Relaxed point defects in YWN3 (C2/c)

Each is one defect in a periodic cell, named by the atoms that it adds and removes. Nearby atoms may have rearranged, and its site needn't be the most stable one. Unless it was free, the lattice is the bulk crystal's, which may come from another functional.

V in place of one W atom (N96VW31Y32, charge -1), relaxed in r2SCAN:
160
Lattice="8.7443 -9.4843 5.8033 -8.7443 -9.4843 -5.8033 13.249 0 -5.8296" pbc="T T T"
N 5.38 -10.513 -10.746
Y 3.993 -8.58 -10.182
N 2.519 -10.502 -9.615
N -0.424 -9.466 -9.05
N 7.196 -9.483 -8.404
N 9.748 -13.176 -7.845
N 4.492 -11.765 -7.83
N 4.258 -8.438 -7.825
N 9.98 -7.018 -7.828
N 9.746 -3.693 -7.842
W 5.145 -13.362 -7.373
W -0.34 -8.611 -7.372
W 10.646 -8.612 -7.388
Y 8.315 -15.061 -7.275
Y 8.312 -11.425 -7.278
Y 2.818 -10.312 -7.275
Y 2.834 -6.673 -7.269
Y 8.269 -5.575 -7.324
W 5.981 -8.625 -7.167
N 6.87 -13.18 -6.713
N 1.142 -11.763 -6.71
N 1.383 -8.43 -6.708
N 6.629 -7.035 -6.687
N 6.893 -3.688 -6.711
N 9.442 -9.49 -6.153
N 3.933 -14.224 -6.138
N -1.548 -9.488 -6.148
N 3.95 -4.76 -6.148
N 11.549 -14.213 -5.498
N -4.937 -9.482 -5.487
N 6.066 -9.488 -5.492
N 11.563 -4.727 -5.501
N 14.396 -16.615 -4.93
N 8.619 -15.263 -4.93
N -2.134 -11.927 -4.919
N 8.861 -11.943 -4.936
N 3.124 -10.518 -4.923
N 14.135 -10.504 -4.945
N 3.375 -7.198 -4.919
N 14.362 -7.192 -4.935
N 8.627 -5.778 -4.937
N 8.887 -2.444 -4.923
W 4.012 -15.085 -4.458
V 15.043 -15.1 -4.48
W 9.534 -10.352 -4.477
W -1.475 -10.331 -4.463
W 4.035 -5.599 -4.469
W 15.022 -5.597 -4.479
W 9.542 -0.844 -4.475
Y 7.181 -17.014 -4.365
Y 7.18 -13.379 -4.366
Y 12.758 -12.315 -4.38
Y 1.687 -8.63 -4.365
Y 12.679 -8.646 -4.383
Y 7.199 -7.535 -4.366
Y 7.201 -3.894 -4.383
Y 12.681 -2.778 -4.379
W 10.345 -15.08 -4.265
Y 1.691 -12.279 -4.349
W -6.145 -10.342 -4.253
W 4.848 -10.342 -4.262
Y -3.887 -7.507 -4.343
W -0.666 -5.6 -4.254
W 10.347 -5.6 -4.277
N 11.01 -16.673 -3.811
N 5.739 -15.262 -3.8
N -5.492 -11.94 -3.796
N 5.497 -11.94 -3.803
N 0.248 -10.513 -3.801
N 11.258 -10.543 -3.827
N 0.006 -7.191 -3.799
N 11.003 -7.197 -3.818
N 5.76 -5.777 -3.804
N 5.515 -2.457 -3.811
N 13.806 -4.731 -3.25
N 2.796 -14.24 -3.223
N 13.866 -14.222 -3.245
N -2.693 -9.469 -3.235
N 8.324 -9.482 -3.244
N 2.818 -4.727 -3.24
N -0.557 -14.217 -2.572
N 10.426 -14.23 -2.584
N 4.938 -9.482 -2.584
N 15.94 -9.454 -2.594
N -0.566 -4.745 -2.575
N 10.435 -4.745 -2.594
N 13.242 -11.77 -2.056
N 7.74 -16.501 -2.023
N 7.49 -13.178 -2.023
N 2.22 -11.779 -2.009
N 2.003 -8.43 -2.019
N 12.993 -8.44 -2.037
N 7.746 -7.03 -2.018
N 18.741 -7.012 -2.035
N 7.506 -3.694 -2.026
N 2.242 -2.28 -2.013
W 13.913 -13.37 -1.594
W 8.402 -8.629 -1.566
W 19.41 -8.603 -1.574
W 2.905 -3.875 -1.56
Y 6.052 -15.065 -1.452
W 2.881 -13.379 -1.529
Y 17.064 -11.417 -1.47
Y 0.565 -10.323 -1.456
Y 11.569 -10.343 -1.481
Y 0.558 -6.68 -1.454
Y 11.556 -6.688 -1.469
Y 6.074 -5.576 -1.462
Y 6.072 -1.941 -1.466
W 3.728 -18.114 -1.364
Y 0.626 -16.129 -1.401
W 9.212 -13.362 -1.359
Y 6.044 -11.433 -1.449
W 3.728 -8.605 -1.359
W 14.716 -8.607 -1.368
W -1.784 -3.873 -1.352
W 9.229 -3.875 -1.36
W -1.776 -13.357 -1.346
N 4.38 -16.517 -0.915
N 4.621 -13.187 -0.893
N -1.113 -11.764 -0.895
N 9.877 -11.769 -0.903
N -0.878 -8.43 -0.895
N 10.125 -8.448 -0.906
N 4.387 -7.009 -0.903
N 15.367 -7.009 -0.908
N 4.63 -3.693 -0.9
N -1.123 -2.276 -0.896
N 1.723 -14.231 -0.281
N 7.188 -9.494 -0.335
N 18.192 -9.47 -0.348
N 1.693 -4.742 -0.328
N 9.292 -14.214 0.321
N 3.822 -9.454 0.32
N 14.809 -9.472 0.306
N 9.309 -4.734 0.317
N 6.357 -15.272 0.892
N 6.593 -11.939 0.901
N 11.874 -10.529 0.874
N 12.11 -7.199 0.876
N 6.378 -5.776 0.887
W 7.267 -10.349 1.346
Y 4.873 -13.405 1.44
Y 10.43 -12.278 1.443
Y 10.431 -8.642 1.439
Y 4.938 -3.893 1.447
W 13.599 -10.347 1.533
Y 4.944 -7.526 1.45
W 2.605 -10.308 1.555
W 8.102 -5.6 1.558
N 3.464 -15.251 2.008
N 3.269 -11.891 2.024
N 8.993 -10.53 2.006
N 8.761 -7.193 2.007
N 3.496 -5.778 2.012
N 6.069 -9.463 2.578
N 13.69 -9.494 3.211
N 10.751 -8.449 3.779
Y 9.302 -10.313 4.348
N 7.883 -8.419 4.915

Na in place of one Y atom (N36NaW12Y11), loosely relaxed in r2SCAN:
60
Lattice="0 -9.4843 0 -8.7443 0 -5.8033 7.7507 -4.7421 -5.823" pbc="T T T"
N -0.07 -5.637 -10.852
N 0.203 -11.955 -10.758
W 0.79 -10.335 -10.299
Y -1.572 -13.317 -10.165
Na -1.469 -7.46 -10.072
N -3.048 -5.616 -9.639
N -3.368 -11.992 -9.5
N -0.254 -9.603 -8.886
N -3.752 -9.444 -8.479
N 1.687 -4.629 -8.464
N 4.688 -11.359 -7.762
N 4.188 -8.486 -7.828
N -1.258 -3.651 -7.824
N -0.888 -6.901 -7.733
W 5.165 -13.143 -7.386
Y 2.503 -10.264 -7.377
Y -2.678 -5.557 -7.351
W -5.853 -3.837 -7.381
Y -2.732 -11.355 -7.261
W -0.354 -8.537 -7.336
Y 2.744 -6.624 -7.286
W -4.945 -8.623 -7.239
W 0.459 -3.859 -7.186
N 1.372 -8.382 -6.652
N -4.314 -7.022 -6.739
N -4.133 -3.668 -6.711
N 1.055 -11.751 -6.639
N -7.04 -4.732 -6.166
N 3.958 -4.56 -6.225
N -1.607 -9.363 -6.103
N 6.397 -10.503 -5.76
N -4.859 -9.508 -5.576
N 6.074 -8.979 -5.588
N 0.62 -4.749 -5.524
N 3.191 -10.462 -5.029
N 3.378 -7.059 -5.004
N -2.347 -5.729 -4.959
N -2.194 -2.324 -4.877
Y -3.813 -7.471 -4.504
W 4.024 -5.456 -4.522
W 4.925 -10.378 -4.361
W -1.491 -10.227 -4.444
Y 1.785 -8.549 -4.385
Y -3.859 -3.816 -4.417
Y 1.716 -2.717 -4.378
W -0.623 -5.569 -4.312
W -6.141 -0.785 -4.314
N -5.207 -5.764 -3.854
N 0.236 -10.456 -3.782
N 0.039 -7.146 -3.8
N -5.519 -2.396 -3.796
N 2.777 -4.683 -3.257
N -2.686 -9.27 -3.218
N -0.624 -4.664 -2.619
N 2.039 -8.433 -2.039
N 2.236 -2.235 -2.038
Y 0.707 -10.184 -1.486
W -2.162 -4.828 -1.541
Y 0.6 -6.607 -1.423
N -0.89 -8.47 -0.931

Na in place of one Y atom (N36NaW12Y11, charge +2), loosely relaxed in r2SCAN:
60
Lattice="0 -9.4843 0 -8.7443 0 -5.8033 7.7507 -4.7421 -5.823" pbc="T T T"
N -0.044 -5.649 -10.856
N 0.039 -11.833 -10.839
W 0.731 -10.282 -10.276
Y -1.507 -13.438 -10.204
Na -1.316 -7.4 -9.963
N -3.237 -11.947 -9.812
N -3.039 -5.68 -9.614
N -0.398 -9.533 -8.931
N 1.726 -4.627 -8.456
N -3.795 -9.626 -8.301
N 4.302 -8.421 -7.943
N -1.254 -3.729 -7.888
N 4.767 -11.297 -7.586
N -0.826 -6.871 -7.625
W -5.817 -3.843 -7.418
W 5.211 -13.136 -7.316
Y 2.543 -10.379 -7.295
W -0.317 -8.538 -7.325
Y 2.751 -6.625 -7.285
Y -2.676 -5.579 -7.342
Y -2.503 -11.371 -7.233
W 0.451 -3.913 -7.208
W -4.983 -8.653 -7.15
N -4.078 -3.629 -6.806
N 1.444 -8.455 -6.708
N -4.348 -7.038 -6.739
N 0.966 -11.783 -6.642
N 4.032 -4.647 -6.198
N -1.54 -9.363 -6.073
N -6.975 -4.674 -6.136
N 6.521 -8.535 -5.989
N 5.799 -9.473 -5.557
N 0.629 -4.848 -5.577
N -4.867 -9.456 -5.471
N 3.435 -7.193 -4.991
N 2.999 -10.583 -4.903
N -2.401 -5.714 -4.9
N -2.27 -2.282 -4.884
W 4.035 -5.563 -4.503
Y -3.932 -3.814 -4.514
W -1.544 -10.202 -4.403
Y 1.711 -8.617 -4.415
Y -3.863 -7.466 -4.45
W -0.618 -5.676 -4.377
Y 1.514 -2.832 -4.333
W -6.133 -0.808 -4.278
W 4.688 -10.397 -4.169
N -0.019 -7.268 -3.843
N -5.288 -5.798 -3.785
N -5.538 -2.425 -3.76
N 0.149 -10.513 -3.728
N -2.705 -9.196 -3.168
N 2.766 -4.788 -3.244
N -0.461 -4.754 -2.711
N 2.047 -8.508 -2.062
N 2.244 -2.263 -2.1
W -2.11 -4.777 -1.754
Y 0.841 -6.657 -1.551
Y 0.685 -10.263 -1.489
N -0.822 -8.457 -0.953

Na in place of one Y atom (N36NaW12Y11, charge +4), loosely relaxed in r2SCAN:
60
Lattice="0 -9.4843 0 -8.7443 0 -5.8033 7.7507 -4.7421 -5.823" pbc="T T T"
Y -0.931 -8.056 -10.48
Na -1.623 -12.702 -10.206
W 1.011 -10.664 -10.213
N -2.715 -5.664 -9.94
N -1.635 -5.488 -9.596
N -3.593 -12.071 -9.513
N -0.166 -9.847 -8.978
N -3.781 -9.528 -8.393
N 1.676 -4.914 -8.448
N -1.088 -7.318 -8.14
N 4.231 -8.358 -7.855
N -1.192 -3.702 -7.723
W -0.314 -8.758 -7.393
W 5.177 -13.332 -7.33
Y 2.879 -10.326 -7.264
W -5.852 -3.996 -7.269
Y -2.747 -11.496 -7.222
W -4.941 -8.622 -7.187
Y 2.849 -6.614 -7.158
Y -2.498 -5.616 -7.169
W 0.55 -3.894 -7.162
N -4.23 -7.02 -6.807
N 1.221 -11.777 -6.743
N 1.368 -8.363 -6.739
N -4.125 -3.792 -6.618
N -1.538 -9.416 -6.061
N 3.861 -4.63 -6.054
N -7.066 -4.855 -5.931
N 6.155 -9.731 -5.563
N 0.723 -4.759 -5.488
N -4.815 -9.431 -5.421
N -7.454 -1.309 -5.079
N 3.112 -10.424 -4.954
N -2.223 -5.75 -4.969
N 3.389 -7.095 -4.9
N -2.087 -2.464 -4.938
N -7.189 -7.694 -4.81
W -6.428 -9.437 -4.453
W 3.988 -5.506 -4.45
W -1.422 -10.371 -4.428
Y -3.466 -7.607 -4.413
Y -3.576 -4.005 -4.358
Y 1.821 -2.778 -4.368
W 4.826 -10.418 -4.256
Y 1.683 -8.658 -4.345
W -0.513 -5.548 -4.252
N 0.308 -10.551 -3.797
N -5.036 -5.805 -3.828
N 0.064 -7.157 -3.749
N 2.813 -4.855 -3.156
N -2.599 -9.533 -3.141
N -0.562 -4.684 -2.594
N -3.118 -6.984 -2.07
N 2.061 -8.465 -2.002
N 2.218 -2.43 -1.919
Y 0.479 -6.751 -1.486
Y 0.517 -0.872 -1.472
W -1.794 -3.94 -1.32
N -0.859 -8.478 -0.89
N -1.044 -2.421 -0.752

Na in place of one Y atom (N36NaW12Y11, charge -1, atomic moments summing to 0.8 μB), loosely relaxed in r2SCAN:
60
Lattice="0 -9.4843 0 -8.7443 0 -5.8033 7.7507 -4.7421 -5.823" pbc="T T T"
N -0.066 -5.847 -10.764
Na -1.795 -4.017 -10.333
Y -1.552 -7.471 -10.186
W 0.726 -10.419 -10.102
N -3.392 -11.949 -9.556
N -0.214 -11.878 -9.545
N -3.081 -5.928 -9.533
N -0.328 -9.19 -9.087
N -0.805 -12.523 -8.439
N -3.764 -9.466 -8.364
N 1.718 -4.768 -8.411
N 4.545 -11.765 -7.853
N 4.293 -8.425 -7.859
N -0.931 -6.857 -7.716
W 5.191 -13.38 -7.413
W -0.305 -8.489 -7.35
Y -2.678 -11.426 -7.346
Y 2.846 -6.664 -7.297
Y -2.769 -5.621 -7.29
W -5.903 -4.061 -7.308
Y 2.915 -10.299 -7.215
W -5.007 -8.61 -7.164
W 0.551 -3.779 -7.226
N 1.427 -8.415 -6.711
N -4.376 -7.009 -6.671
N -4.143 -3.759 -6.737
N 1.334 -11.781 -6.649
N -1.507 -9.486 -6.186
N -7.071 -5.155 -6.143
N 4.02 -4.774 -6.141
N 6.065 -9.564 -5.552
N -4.936 -9.457 -5.493
N 0.521 -4.676 -5.531
N 3.346 -7.236 -4.968
N -2.135 -2.461 -5.005
N 3.09 -10.497 -4.864
N -2.42 -5.777 -4.946
W -1.462 -10.358 -4.512
W 4.013 -5.658 -4.466
Y 1.677 -8.66 -4.38
Y -3.804 -3.896 -4.375
Y -3.817 -7.536 -4.335
W -0.678 -5.558 -4.344
Y 1.711 -2.839 -4.325
W -6.131 -0.884 -4.262
W 4.832 -10.345 -4.246
N 0.016 -7.155 -3.891
N 0.238 -10.556 -3.795
N -5.434 -2.465 -3.795
N -5.271 -5.784 -3.711
N -2.677 -9.493 -3.279
N 2.782 -4.831 -3.218
N -0.567 -4.715 -2.66
N 2.01 -8.443 -2.027
N 2.103 -2.491 -1.913
Y 0.452 -6.707 -1.639
W -1.749 -3.892 -1.361
Y 0.563 -0.847 -1.409
N -0.833 -8.455 -1.017
N -1.104 -2.302 -0.86

Na in place of one Y atom (N36NaW12Y11, charge +1, atomic moments summing to 0.7 μB), loosely relaxed in r2SCAN:
60
Lattice="0 -9.4843 0 -8.7443 0 -5.8033 7.7507 -4.7421 -5.823" pbc="T T T"
N 0.05 -11.86 -10.816
N -0.06 -5.639 -10.843
W 0.746 -10.305 -10.276
Y -1.543 -13.413 -10.186
Na -1.353 -7.418 -9.976
N -3.265 -11.971 -9.69
N -3.052 -5.68 -9.606
N -0.373 -9.529 -8.943
N 1.727 -4.651 -8.453
N -3.81 -9.583 -8.357
N 4.268 -8.428 -7.95
N -1.251 -3.717 -7.869
N -0.835 -6.884 -7.632
N 4.81 -11.278 -7.535
W -5.82 -3.854 -7.412
W 5.219 -13.115 -7.326
Y -2.579 -11.382 -7.262
Y 2.589 -10.356 -7.283
W -0.315 -8.548 -7.333
Y 2.766 -6.646 -7.291
Y -2.677 -5.584 -7.343
W -4.995 -8.658 -7.172
W 0.462 -3.907 -7.206
N -4.358 -7.045 -6.751
N -4.086 -3.655 -6.785
N 1.009 -11.784 -6.657
N 1.44 -8.457 -6.7
N 4.036 -4.619 -6.205
N -1.551 -9.383 -6.099
N -6.956 -4.728 -6.149
N 6.541 -8.449 -6.034
N 0.62 -4.83 -5.568
N -4.874 -9.479 -5.498
N 5.882 -9.501 -5.533
N 3.394 -7.148 -4.997
N 3.02 -10.575 -4.904
N -2.398 -5.737 -4.925
N -2.286 -2.284 -4.878
Y -3.862 -7.479 -4.48
W 4.03 -5.534 -4.511
Y -3.923 -3.839 -4.489
W -1.548 -10.207 -4.418
Y 1.729 -8.623 -4.406
W -0.622 -5.674 -4.376
Y 1.551 -2.813 -4.336
W -6.141 -0.817 -4.285
W 4.746 -10.39 -4.224
N -0.005 -7.262 -3.845
N -5.272 -5.822 -3.779
N -5.555 -2.442 -3.786
N 0.146 -10.518 -3.734
N 2.763 -4.757 -3.258
N -2.695 -9.173 -3.192
N -0.477 -4.757 -2.717
N 2.022 -8.509 -2.053
N 2.23 -2.268 -2.062
W -2.082 -4.71 -1.689
Y 0.659 -10.28 -1.476
Y 0.79 -6.662 -1.532
N -0.82 -8.465 -0.944

Na in place of one Y atom (N36NaW12Y11, charge +3, atomic moments summing to 0.7 μB), loosely relaxed in r2SCAN:
60
Lattice="0 -9.4843 0 -8.7443 0 -5.8033 7.7507 -4.7421 -5.823" pbc="T T T"
N 0.069 -11.827 -10.851
N -0.051 -5.635 -10.852
W 0.736 -10.272 -10.272
Y -1.454 -13.391 -10.204
Na -1.25 -7.422 -9.988
N -3.28 -12.037 -9.756
N -3.057 -5.681 -9.636
N -0.397 -9.556 -8.909
N 1.737 -4.598 -8.481
N -3.784 -9.633 -8.324
N 4.309 -8.422 -7.935
N -1.245 -3.734 -7.883
N -0.854 -6.877 -7.673
N 4.751 -11.306 -7.616
W -5.817 -3.836 -7.411
W 5.202 -13.132 -7.317
Y 2.543 -10.367 -7.3
W -0.324 -8.534 -7.324
Y 2.747 -6.614 -7.329
Y -2.66 -5.567 -7.289
Y -2.489 -11.376 -7.23
W -4.973 -8.657 -7.169
W 0.466 -3.907 -7.216
N -4.08 -3.635 -6.799
N 1.435 -8.43 -6.696
N -4.345 -7.039 -6.748
N 0.97 -11.78 -6.631
N 3.997 -4.635 -6.196
N -1.537 -9.357 -6.065
N -6.978 -4.652 -6.128
N 6.504 -8.574 -5.969
N 5.793 -9.522 -5.569
N 0.64 -4.864 -5.595
N -4.86 -9.456 -5.49
N 3.443 -7.174 -4.966
N 3.007 -10.575 -4.901
N -2.394 -5.708 -4.885
N -2.255 -2.283 -4.884
W 4.001 -5.513 -4.505
Y -3.93 -3.801 -4.502
W -1.548 -10.2 -4.396
Y 1.658 -8.666 -4.398
Y -3.872 -7.464 -4.436
W -0.609 -5.673 -4.376
Y 1.496 -2.832 -4.334
W -6.13 -0.789 -4.295
W 4.694 -10.461 -4.161
N -0.015 -7.265 -3.838
N -5.285 -5.773 -3.79
N -5.537 -2.401 -3.751
N 0.15 -10.508 -3.724
N -2.714 -9.205 -3.159
N 2.745 -4.791 -3.243
N -0.456 -4.745 -2.715
N 2.052 -8.507 -2.072
N 2.252 -2.257 -2.1
W -2.108 -4.791 -1.766
Y 0.85 -6.652 -1.556
Y 0.682 -10.267 -1.484
N -0.835 -8.458 -0.946

Na in place of one Y atom (N96NaW32Y31, charge -2), relaxed in r2SCAN:
160
Lattice="8.7443 -9.4843 5.8033 -8.7443 -9.4843 -5.8033 13.249 0 -5.8296" pbc="T T T"
N 5.377 -10.517 -10.745
Y 3.942 -8.619 -10.179
N 2.506 -10.516 -9.61
N -0.43 -9.477 -9.042
N 7.195 -9.491 -8.404
N 9.713 -13.217 -7.883
N 4.494 -11.757 -7.83
N 4.259 -8.441 -7.833
N 9.997 -7.026 -7.839
N 9.748 -3.694 -7.835
W 5.156 -13.353 -7.375
W -0.345 -8.617 -7.365
W 10.653 -8.625 -7.386
Y 8.33 -15.074 -7.267
Y 8.354 -11.438 -7.282
Y 2.818 -10.31 -7.268
Y 2.837 -6.658 -7.278
Y 8.297 -5.59 -7.287
W 5.981 -8.633 -7.169
N 6.88 -13.177 -6.72
N 1.14 -11.759 -6.712
N 1.379 -8.427 -6.708
N 6.638 -7.044 -6.701
N 6.915 -3.731 -6.671
N 3.943 -14.226 -6.15
N 9.423 -9.465 -6.159
N -1.554 -9.489 -6.136
N 3.938 -4.727 -6.113
N 11.499 -14.289 -5.58
N -4.937 -9.477 -5.486
N 6.057 -9.488 -5.491
N 11.567 -4.72 -5.502
N 14.192 -10.416 -4.98
N 14.364 -16.678 -4.937
N 8.612 -15.269 -4.928
N -2.134 -11.943 -4.924
N 8.88 -11.945 -4.935
N 3.123 -10.525 -4.927
N 3.367 -7.198 -4.923
N 14.343 -7.174 -4.932
N 8.631 -5.794 -4.928
N 8.878 -2.461 -4.91
W 4.03 -15.082 -4.471
W 15.02 -15.079 -4.462
W -1.473 -10.348 -4.456
W 9.505 -10.32 -4.468
W 4.025 -5.602 -4.459
W 15.017 -5.593 -4.477
W 9.527 -0.86 -4.471
Y 7.185 -17.013 -4.369
Y 7.215 -13.366 -4.372
Y 1.683 -12.279 -4.359
Na 12.686 -12.291 -4.379
Y 12.687 -8.704 -4.375
Y 1.686 -8.639 -4.354
Y -3.806 -7.53 -4.356
Y 7.186 -7.54 -4.365
Y 7.195 -3.909 -4.364
Y 12.685 -2.782 -4.375
W 10.355 -15.076 -4.287
W -6.148 -10.344 -4.252
W 4.846 -10.349 -4.263
W -0.651 -5.597 -4.252
W 10.356 -5.592 -4.272
N 11.013 -16.674 -3.815
N 5.751 -15.258 -3.803
N -5.498 -11.945 -3.813
N 5.506 -11.942 -3.807
N 0.255 -10.518 -3.813
N 11.18 -10.415 -3.77
N 0.008 -7.195 -3.798
N 11.032 -7.173 -3.818
N 5.751 -5.784 -3.797
N 5.514 -2.458 -3.8
N 13.875 -14.303 -3.165
N 2.813 -14.223 -3.246
N -2.695 -9.471 -3.244
N 8.267 -9.464 -3.234
N 2.805 -4.734 -3.229
N 13.803 -4.721 -3.249
N -0.558 -14.211 -2.608
N 10.416 -14.25 -2.574
N 4.936 -9.485 -2.589
N 15.949 -9.468 -2.591
N -0.562 -4.742 -2.572
N 10.442 -4.735 -2.591
N 7.731 -16.511 -2.017
N 7.499 -13.18 -2.024
N 2.241 -11.774 -2.029
N 1.998 -8.439 -2.018
N 13.001 -8.438 -2.03
N 7.746 -7.011 -2.014
N 18.734 -7.044 -2.049
N 7.502 -3.693 -2.017
N 2.239 -2.275 -2.012
N 13.358 -11.702 -1.865
W 2.897 -13.369 -1.561
W 8.4 -8.613 -1.561
W 19.392 -8.633 -1.582
W 2.896 -3.872 -1.558
Y 6.062 -15.052 -1.46
W 13.923 -13.344 -1.542
Y 6.063 -11.427 -1.46
Y 17.02 -11.439 -1.468
Y 11.579 -10.363 -1.5
Y 11.57 -6.694 -1.476
Y 6.062 -5.578 -1.46
Y 6.062 -1.939 -1.46
W 3.724 -18.101 -1.36
Y 0.546 -16.143 -1.447
W 9.226 -13.37 -1.36
W -1.8 -13.34 -1.379
Y 0.545 -10.361 -1.421
W 3.724 -8.613 -1.36
W 14.72 -8.625 -1.365
Y 0.555 -6.694 -1.444
W 9.228 -3.872 -1.363
W -1.777 -3.868 -1.35
N -1.24 -11.695 -1.064
N 4.392 -16.511 -0.905
N 4.625 -13.179 -0.898
N 9.883 -11.774 -0.892
N -0.877 -8.436 -0.891
N 10.126 -8.439 -0.905
N 4.377 -7.011 -0.906
N 15.376 -7.025 -0.911
N 4.622 -3.693 -0.905
N -1.116 -2.272 -0.894
N 1.71 -14.249 -0.343
N 7.189 -9.485 -0.33
N 18.18 -9.492 -0.346
N 1.684 -4.735 -0.328
N 9.308 -14.221 0.326
N 3.853 -9.464 0.313
N 14.816 -9.471 0.323
N 9.316 -4.733 0.309
N 6.373 -15.259 0.883
N 6.618 -11.942 0.887
N 11.868 -10.519 0.894
N 12.117 -7.195 0.878
N 6.372 -5.784 0.878
W 7.277 -10.349 1.343
Y 10.44 -12.279 1.439
Y 10.438 -8.639 1.433
Y 4.936 -7.54 1.444
Y 4.928 -3.909 1.443
Y 4.909 -13.367 1.451
W 2.618 -10.322 1.547
W 13.597 -10.348 1.537
W 8.099 -5.601 1.54
N 3.513 -15.27 2.008
N 3.243 -11.946 2.013
N 9.001 -10.524 2.008
N 8.757 -7.197 2.003
N 3.492 -5.793 2.009
N 6.063 -9.488 2.57
N 13.681 -9.489 3.217
N 10.745 -8.428 3.785
Y 9.306 -10.31 4.348
N 7.866 -8.439 4.911

Fe in place of one Y atom (FeN36W12Y11, charge -1, atomic moments summing to 3.9 μB), loosely relaxed in r2SCAN:
60
Lattice="0 -9.4843 0 -8.7443 0 -5.8033 7.7507 -4.7421 -5.823" pbc="T T T"
N -0.134 -5.744 -10.706
N -0.062 -11.982 -10.624
W 0.731 -10.415 -10.272
Fe -1.578 -13.287 -10.245
Y -1.559 -7.462 -10.175
N -3.068 -11.974 -9.74
N -2.957 -5.696 -9.654
N -0.419 -9.451 -9.06
N -3.839 -9.608 -8.362
N 1.697 -4.772 -8.356
N 4.243 -8.454 -7.851
N 4.533 -11.745 -7.832
N -1 -7.026 -7.814
N -1.225 -3.729 -7.846
W 5.165 -13.356 -7.371
W -0.328 -8.618 -7.374
W -5.852 -3.898 -7.364
Y -2.598 -11.457 -7.307
Y 2.811 -10.358 -7.268
Y 2.819 -6.691 -7.275
Y -2.652 -5.529 -7.339
W -5.007 -8.637 -7.159
W 0.471 -3.879 -7.163
N -4.288 -7.054 -6.76
N 1.097 -11.745 -6.706
N 1.392 -8.441 -6.691
N -4.12 -3.674 -6.723
N -1.542 -9.502 -6.156
N -7.035 -4.869 -6.16
N 3.923 -4.763 -6.194
N 6.058 -9.442 -5.482
N 0.556 -4.72 -5.465
N -4.968 -9.418 -5.444
N 3.144 -10.589 -4.924
N 3.401 -7.185 -4.895
N -2.373 -5.765 -4.939
N -2.131 -2.458 -4.904
W -1.462 -10.341 -4.465
W 4.059 -5.568 -4.496
Y -3.778 -7.535 -4.378
Y -3.83 -3.904 -4.375
W 4.89 -10.407 -4.278
Y 1.718 -8.644 -4.342
W -0.656 -5.602 -4.256
Y 1.657 -2.788 -4.343
W -6.169 -0.841 -4.229
N 0.252 -10.503 -3.775
N 0.007 -7.203 -3.805
N -5.282 -5.857 -3.792
N -5.492 -2.449 -3.812
N 2.852 -4.686 -3.267
N -2.658 -9.454 -3.243
N -0.576 -4.753 -2.572
N 2.004 -8.417 -2.001
N 2.172 -2.319 -1.962
Y 0.483 -6.712 -1.426
Y 0.54 -0.79 -1.372
W -1.786 -3.874 -1.346
N -1.127 -2.274 -0.907
N -0.891 -8.464 -0.831

Fe in place of one Y atom (FeN36W12Y11, charge +1, atomic moments summing to 3.7 μB), loosely relaxed in r2SCAN:
60
Lattice="0 -9.4843 0 -8.7443 0 -5.8033 7.7507 -4.7421 -5.823" pbc="T T T"
N -0.137 -5.711 -10.666
W 0.842 -10.451 -10.271
Y -1.561 -13.211 -10.174
Fe -1.56 -6.836 -10.174
N -2.983 -5.712 -9.68
N -3.422 -12.072 -9.557
N -0.347 -9.939 -8.846
N -3.818 -9.541 -8.424
N -1.115 -7.16 -8.369
N 1.737 -4.721 -8.397
N 4.478 -11.768 -7.873
N -1.216 -3.703 -7.841
N 4.356 -8.381 -7.741
W -0.406 -8.666 -7.532
W 5.121 -13.349 -7.377
Y -2.689 -11.424 -7.264
Y 2.815 -10.309 -7.273
Y 2.815 -6.653 -7.273
Y -2.655 -5.606 -7.291
W -5.849 -3.912 -7.323
W -5.016 -8.653 -7.201
W 0.51 -3.865 -7.165
N 1.275 -8.377 -6.81
N -4.332 -7.052 -6.783
N 1.157 -11.768 -6.672
N -4.107 -3.744 -6.686
N 6.745 -7.161 -6.177
N -1.561 -9.348 -6.14
N -7.05 -4.806 -6.104
N 3.886 -4.717 -6.146
N 5.983 -9.944 -5.699
N -4.896 -9.482 -5.502
N 0.58 -4.754 -5.5
N -7.448 -7.334 -4.965
N -2.326 -5.77 -4.965
N -2.124 -2.398 -4.973
N 3.047 -10.504 -4.905
N 3.307 -7.145 -4.931
W -1.486 -10.288 -4.486
W 3.977 -5.564 -4.477
Y 1.618 -8.624 -4.379
Y -3.765 -7.539 -4.407
W 4.788 -10.447 -4.275
Y -3.744 -3.883 -4.345
Y 1.653 -2.796 -4.317
W -0.637 -5.542 -4.235
W -6.104 -0.821 -4.247
N 0.202 -10.514 -3.753
N -5.169 -5.768 -3.811
N -5.43 -2.401 -3.797
N 0.001 -7.136 -3.748
N -2.697 -9.502 -3.215
N 2.779 -4.742 -3.217
N -0.562 -4.602 -2.582
N 1.988 -8.486 -2.041
N 2.213 -2.311 -1.937
Y 0.557 -6.681 -1.453
Y 0.535 -0.865 -1.428
W -1.715 -3.925 -1.19
N -0.903 -8.447 -0.883
